Relaxed surfaces of Al3Ti2Hf3 (R-3m)

Miller indices refer to the conventional cell with roughly a = 4.7 Å, c = 22.9 Å. A slab's termination, or an adsorbate's site, needn't be the most stable one. Unless it was free, the lattice is the bulk crystal's, which may come from another functional.

A (11-20) slab (15 Al, 15 Hf and 10 Ti atoms), relaxed in r2SCAN:
40
Lattice="8.0653 0 0 2.6884 7.7843 0 0 0 24.313" pbc="T T F"
Al 0 0 7.022
Ti 8.056 2.651 7.516
Ti 2.698 5.134 7.516
Hf 5.485 0.956 7.598
Al 2.776 2.173 7.554
Hf 5.377 3.892 7.649
Al 7.977 5.611 7.554
Hf 5.269 6.829 7.598
Hf 1.27 0.918 9.747
Hf 9.484 6.866 9.747
Al 4.033 0 9.83
Hf 1.344 3.892 9.763
Al 6.739 2.321 9.855
Ti 4.053 2.66 9.887
Ti 6.7 5.124 9.887
Al 4.015 5.463 9.855
Al 0 0 12.156
Hf 5.402 0.932 12.156
Al 2.662 2.216 12.156
Ti 8.089 2.736 12.156
Hf 5.377 3.892 12.156
Ti 2.665 5.048 12.156
Al 8.092 5.568 12.156
Hf 5.352 6.852 12.156
Ti 4.053 2.66 14.426
Ti 6.7 5.124 14.426
Al 4.033 0 14.483
Al 6.739 2.321 14.458
Hf 1.344 3.892 14.55
Al 4.015 5.463 14.458
Hf 1.27 0.918 14.566
Hf 9.484 6.866 14.566
Hf 5.485 0.956 16.715
Hf 5.377 3.892 16.664
Hf 5.269 6.829 16.715
Al 2.776 2.173 16.759
Ti 8.056 2.651 16.797
Ti 2.698 5.134 16.797
Al 7.977 5.611 16.759
Al 0 0 17.291

A (0001) slab (6 Al, 6 Hf and 4 Ti atoms), relaxed in r2SCAN with the first 6 atoms held:
16
Lattice="4.6565 0 0 -2.3282 4.0326 0 0 0 29.207" pbc="T T F"
Hf 0 2.688 12.333
Ti 0 0 13.57
Al 2.328 1.344 13.923
Hf 0 2.688 15.284
Al 0 0 16.225
Hf 2.328 1.344 17.165
Hf 0 0 7.893
Al 2.328 1.344 8.134
Hf 0 2.688 9.396
Al 0 0 10.814
Ti 2.328 1.344 10.969
Al 0 2.688 18.556
Ti 0 0 18.854
Hf 2.328 1.344 20.116
Ti 0 2.688 21.386
Al 0 0 21.535

A (10-14) slab (12 Al, 12 Hf and 8 Ti atoms), relaxed in r2SCAN with the first 16 atoms held:
32
Lattice="4.6565 0 0 0 9.4607 0 0 0 26.9655" pbc="T T F"
Al 2.328 7.535 10.818
Hf 0 0.147 11.02
Al 0 4.877 11.02
Al 2.328 2.219 11.223
Ti 0 2.692 12.529
Hf 2.328 4.867 12.661
Hf 0 7.179 12.698
Ti 2.328 9.353 12.829
Al 0 0.366 14.136
Hf 2.328 2.438 14.338
Al 2.328 7.169 14.338
Al 0 4.511 14.541
Ti 2.328 4.984 15.847
Hf 2.328 0.01 16.016
Hf 0 7.159 15.979
Ti 0 2.185 16.148
Al 2.328 2.662 7.669
Al 0 4.999 7.796
Hf 2.328 7.349 7.797
Al 0 9.429 7.926
Ti 2.328 0.428 9.15
Hf 0 2.52 9.279
Hf 2.328 4.908 9.391
Ti 0 7.091 9.44
Al 2.328 2.734 17.474
Hf 0 4.758 17.661
Al 0 9.362 17.724
Al 2.328 6.888 17.789
Hf 2.328 0.107 19.155
Hf 0 2.331 19.209
Ti 0 7.1 19.2
Ti 2.328 4.654 19.378
